Relaxed crystal structures

MnCoC (P21/c), relaxed in r2SCAN:
{"group": "P2_1/c", "cell": {"a": 5.184, "b": 4.732, "c": 5.22, "beta": 113.72}, "sites": [["Mn", "4e", 0.3694, 0.6609, 0.1258], ["Co", "4e", 0.1222, 0.335, 0.3869], ["C", "4e", 0.2397, 0.0136, 0.2516]]}
